Relaxed structures: P63/mmc MoS2(0001) on F-43m GaAs(111)B

7 cells of MoS2(0001) on 4 of GaAs(111)B, with [1-540] along [10-1]; the film is strained by −4.9% and −4.9% in the plane and +3.2% along its normal. The learned potential PET-MAD placed the film on the substrate, for up to three pairs of terminations. DFT then relaxed up to 6 Å on each side of the interface, with the rest of the substrate held and the rest of the film rigid, and the same atoms of each slab alone.

The interface (28 As, 28 Ga, 28 Mo and 56 S atoms), relaxed in r2SCAN+rVV10:
140
Lattice="7.9899 0 0 -3.9949 6.9194 0 0 0 60.48" pbc="T T F"
Ga 3.992 2.481 7.58
Ga -2.154 5.673 7.58
Ga 2.153 5.671 7.575
As -0.003 0.291 7.663
As -1.746 3.308 7.662
As 1.741 3.31 7.66
As 0 6.915 7.723
Ga 0.002 0.004 10.145
Ga -1.991 3.454 10.145
Ga 1.993 3.455 10.142
Ga 0.003 6.918 10.219
As 1.993 1.155 11.009
As 6.001 1.155 11.01
As 0.002 4.604 11.009
As 3.996 4.611 10.999
Ga 1.998 1.153 13.446
Ga 5.992 1.153 13.446
Ga 0 4.613 13.446
Ga 3.995 4.613 13.446
As 0 2.307 14.261
As 3.995 2.307 14.261
As -1.998 5.766 14.261
As 1.998 5.766 14.261
Ga 0 2.307 16.708
Ga 3.995 2.307 16.708
Ga -1.998 5.766 16.708
Ga 1.998 5.766 16.708
As 0 0 17.523
As 3.995 0 17.523
As -1.997 3.46 17.523
As 1.997 3.46 17.523
Ga 0 0 19.97
Ga 3.995 0 19.97
Ga -1.997 3.46 19.97
Ga 1.997 3.46 19.97
As 1.998 1.153 20.785
As 5.992 1.153 20.785
As 0 4.613 20.785
As 3.995 4.613 20.785
Ga 1.998 1.153 23.231
Ga 5.992 1.153 23.231
Ga 0 4.613 23.231
Ga 3.995 4.613 23.231
As 0 2.3 23.989
As -2.006 5.772 23.981
As 2.005 5.774 23.985
As 3.993 2.314 24.221
Ga 0.009 2.169 26.407
Ga -2.128 5.856 26.398
Ga 2.136 5.873 26.4
Ga 3.983 2.341 26.843
As -1.864 3.54 27.301
As 1.859 3.572 27.303
As -0.002 6.812 27.279
As 0.01 0.018 27.552
Ga -0.012 4.674 28.535
S 4.693 0.893 30.926
S -0.449 1.872 30.922
S 2.416 2.854 30.933
S 5.25 3.849 30.934
S 2.98 5.822 30.923
S -2.159 6.82 30.922
S 0.122 4.835 30.972
Mo 6.401 0.552 32.536
Mo 1.264 1.545 32.539
Mo -1.03 3.512 32.548
Mo 1.849 4.502 32.548
Mo 4.69 5.5 32.539
Mo -0.45 6.501 32.545
Mo 4.119 2.532 32.55
S 0.124 4.84 34.149
S 4.696 0.884 34.156
S -0.448 1.869 34.151
S 2.406 2.857 34.159
S 5.257 3.855 34.159
S 2.981 5.828 34.152
S -2.159 6.818 34.152
S 6.432 0.6 37.294
S 1.296 1.589 37.294
S 4.149 2.577 37.294
S -0.987 3.566 37.294
S 1.867 4.554 37.294
S 4.72 5.543 37.294
S -0.416 6.531 37.294
Mo 4.72 0.929 38.897
Mo -0.416 1.918 38.897
Mo 2.437 2.906 38.897
Mo 5.291 3.895 38.897
Mo 0.154 4.883 38.897
Mo 3.008 5.872 38.897
Mo -2.129 6.86 38.897
S 6.433 0.601 40.501
S 1.296 1.59 40.501
S 4.15 2.578 40.501
S -0.987 3.567 40.501
S 1.867 4.555 40.501
S 4.72 5.544 40.501
S -0.416 6.532 40.501
S 4.717 0.928 43.694
S -0.42 1.917 43.694
S 2.434 2.905 43.694
S 5.287 3.894 43.694
S 0.151 4.882 43.694
S 3.005 5.871 43.694
S -2.132 6.859 43.694
Mo 6.43 0.598 45.297
Mo 1.293 1.587 45.297
Mo 4.147 2.575 45.297
Mo -0.99 3.564 45.297
Mo 1.864 4.552 45.297
Mo 4.718 5.541 45.297
Mo -0.419 6.529 45.297
S 4.718 0.928 46.901
S -0.419 1.916 46.901
S 2.435 2.905 46.901
S 5.288 3.893 46.901
S 0.152 4.882 46.901
S 3.006 5.87 46.901
S -2.131 6.859 46.901
S 6.419 0.592 49.944
S 1.283 1.58 49.944
S 4.137 2.569 49.944
S -1 3.557 49.944
S 1.854 4.546 49.944
S 4.707 5.534 49.944
S -0.429 6.523 49.944
Mo 4.707 0.92 51.549
Mo -0.429 1.908 51.549
Mo 2.424 2.897 51.549
Mo 5.278 3.885 51.549
Mo 0.141 4.874 51.549
Mo 2.995 5.862 51.549
Mo -2.142 6.851 51.549
S 6.421 0.593 53.156
S 1.284 1.581 53.156
S 4.138 2.57 53.156
S -0.999 3.558 53.156
S 1.855 4.546 53.156
S 4.708 5.535 53.156
S -0.428 6.524 53.156

The strained slab of P63/mmc MoS2(0001) alone (28 Mo and 56 S atoms), relaxed in r2SCAN+rVV10:
84
Lattice="7.9899 0 0 -3.9949 6.9194 0 0 0 35.84" pbc="T T F"
S 4.741 0.947 6.822
S -0.396 1.935 6.822
S 2.458 2.924 6.822
S 5.311 3.912 6.822
S 0.175 4.901 6.822
S 3.028 5.889 6.822
S -2.108 6.878 6.822
Mo 6.451 0.618 8.43
Mo 1.315 1.606 8.43
Mo 4.168 2.595 8.43
Mo -0.968 3.583 8.43
Mo 1.886 4.572 8.43
Mo 4.739 5.56 8.43
Mo -0.397 6.549 8.43
S 4.741 0.946 10.039
S -0.396 1.935 10.039
S 2.458 2.924 10.039
S 5.311 3.912 10.039
S 0.175 4.9 10.039
S 3.028 5.889 10.039
S -2.108 6.877 10.039
S 6.45 0.61 13.115
S 1.313 1.599 13.115
S 4.167 2.587 13.115
S -0.969 3.576 13.115
S 1.884 4.564 13.115
S 4.738 5.553 13.115
S -0.399 6.541 13.115
Mo 4.737 0.939 14.718
Mo -0.399 1.928 14.718
Mo 2.455 2.916 14.718
Mo 5.308 3.905 14.718
Mo 0.172 4.893 14.718
Mo 3.025 5.882 14.718
Mo -2.111 6.87 14.718
S 6.45 0.611 16.322
S 1.314 1.6 16.322
S 4.167 2.588 16.322
S -0.969 3.577 16.322
S 1.885 4.565 16.322
S 4.738 5.554 16.322
S -0.398 6.542 16.322
S 4.734 0.938 19.515
S -0.402 1.927 19.515
S 2.451 2.915 19.515
S 5.305 3.904 19.515
S 0.169 4.892 19.515
S 3.022 5.881 19.515
S -2.114 6.869 19.515
Mo 6.447 0.608 21.118
Mo 1.311 1.597 21.118
Mo 4.164 2.585 21.118
Mo -0.972 3.574 21.118
Mo 1.882 4.562 21.118
Mo 4.735 5.551 21.118
Mo -0.401 6.539 21.118
S 4.735 0.938 22.721
S -0.401 1.926 22.721
S 2.452 2.915 22.721
S 5.306 3.903 22.721
S 0.17 4.892 22.721
S 3.023 5.88 22.721
S -2.113 6.869 22.721
S 6.437 0.602 25.765
S 1.301 1.59 25.765
S 4.154 2.579 25.765
S -0.982 3.567 25.765
S 1.871 4.556 25.765
S 4.725 5.544 25.765
S -0.411 6.533 25.765
Mo 4.725 0.93 27.37
Mo -0.412 1.918 27.37
Mo 2.442 2.907 27.37
Mo 5.295 3.895 27.37
Mo 0.159 4.884 27.37
Mo 3.013 5.872 27.37
Mo -2.124 6.861 27.37
S 6.438 0.603 28.977
S 1.302 1.591 28.977
S 4.155 2.58 28.977
S -0.981 3.568 28.977
S 1.872 4.557 28.977
S 4.726 5.545 28.977
S -0.41 6.534 28.977

The interface (28 As, 28 Ga, 28 Mo and 56 S atoms), relaxed in r2SCAN+rVV10:
140
Lattice="7.9899 0 0 -3.9949 6.9194 0 0 0 61.44" pbc="T T F"
As -2.003 5.761 6.85
Ga -2.003 3.704 8.408
Ga -3.782 6.794 8.416
Ga -0.223 6.79 8.418
As 5.984 1.148 8.937
Ga 1.994 3.463 9.291
As 1.994 1.129 9.556
As -0.03 4.619 9.557
As 4.017 4.624 9.56
Ga 5.992 1.155 11.654
Ga 1.997 1.166 11.978
Ga 0.011 4.606 11.978
Ga 3.985 4.607 11.981
As 0 2.307 12.712
As 3.995 2.307 12.712
As -1.998 5.766 12.712
As 1.998 5.766 12.712
Ga 0 2.307 15.158
Ga 3.995 2.307 15.158
Ga -1.998 5.766 15.158
Ga 1.998 5.766 15.158
As 0 0 15.974
As 3.995 0 15.974
As -1.997 3.46 15.974
As 1.997 3.46 15.974
Ga 0 0 18.42
Ga 3.995 0 18.42
Ga -1.997 3.46 18.42
Ga 1.997 3.46 18.42
As 1.998 1.153 19.236
As 5.992 1.153 19.236
As 0 4.613 19.236
As 3.995 4.613 19.236
Ga 1.998 1.153 21.682
Ga 5.992 1.153 21.682
Ga 0 4.613 21.682
Ga 3.995 4.613 21.682
As 0 2.307 22.498
As 3.995 2.307 22.498
As -1.998 5.766 22.498
As 1.998 5.766 22.498
Ga -0.004 2.282 24.939
Ga -2.014 5.775 24.941
Ga 2.009 5.777 24.941
Ga 3.987 2.308 24.966
As 3.993 6.914 25.724
As -1.966 3.475 25.76
As 1.954 3.48 25.768
As -0.003 6.883 25.774
Ga 2.452 3.181 28.145
Ga 5.537 3.184 28.137
Ga 3.992 6.903 28.148
Ga 3.993 0.525 28.16
As 1.917 1.108 29.225
As 6.07 1.111 29.227
As 3.991 4.67 29.218
S 4.779 0.427 32.482
S -0.349 1.417 32.476
S 2.508 2.413 32.48
S 5.356 3.393 32.475
S 0.22 4.385 32.471
S 3.068 5.377 32.488
S -2.065 6.357 32.477
Mo 3.071 0.76 34.087
Mo 5.927 1.745 34.084
Mo 0.793 2.737 34.085
Mo 3.647 3.728 34.089
Mo -1.491 4.711 34.086
Mo 1.359 5.702 34.093
Mo -3.774 6.691 34.089
S 4.783 0.432 35.698
S -0.351 1.419 35.695
S 2.502 2.409 35.697
S 5.358 3.393 35.696
S 0.218 4.381 35.697
S 3.073 5.374 35.7
S -2.063 6.359 35.697
S 3.085 0.742 38.855
S 5.938 1.73 38.855
S 0.802 2.719 38.855
S 3.655 3.707 38.855
S -1.481 4.696 38.855
S 1.372 5.684 38.855
S -3.764 6.673 38.855
Mo 4.797 0.412 40.459
Mo -0.34 1.4 40.459
Mo 2.514 2.389 40.459
Mo 5.368 3.377 40.459
Mo 0.231 4.366 40.459
Mo 3.085 5.354 40.459
Mo -2.052 6.343 40.459
S 3.084 0.743 42.062
S 5.937 1.731 42.062
S 0.801 2.72 42.062
S 3.655 3.708 42.062
S -1.482 4.697 42.062
S 1.372 5.685 42.062
S -3.765 6.674 42.062
S 4.796 0.408 45.256
S -0.34 1.397 45.256
S 2.514 2.385 45.256
S 5.367 3.374 45.256
S 0.231 4.362 45.256
S 3.084 5.351 45.256
S -2.052 6.34 45.256
Mo 3.085 0.739 46.858
Mo 5.939 1.727 46.858
Mo 0.802 2.716 46.858
Mo 3.656 3.704 46.858
Mo -1.481 4.693 46.858
Mo 1.373 5.681 46.858
Mo -3.764 6.67 46.858
S 4.797 0.409 48.462
S -0.339 1.398 48.462
S 2.514 2.386 48.462
S 5.368 3.375 48.462
S 0.232 4.363 48.462
S 3.085 5.352 48.462
S -2.051 6.34 48.462
S 3.085 0.727 51.505
S 5.939 1.715 51.505
S 0.803 2.704 51.505
S 3.656 3.692 51.505
S -1.48 4.681 51.505
S 1.373 5.669 51.505
S -3.763 6.657 51.505
Mo 4.799 0.396 53.111
Mo -0.338 1.385 53.111
Mo 2.516 2.373 53.111
Mo 5.369 3.361 53.111
Mo 0.233 4.35 53.111
Mo 3.087 5.338 53.111
Mo -2.05 6.327 53.111
S 3.085 0.728 54.717
S 5.939 1.716 54.717
S 0.803 2.705 54.717
S 3.656 3.693 54.717
S -1.48 4.682 54.717
S 1.373 5.67 54.717
S -3.763 6.659 54.717
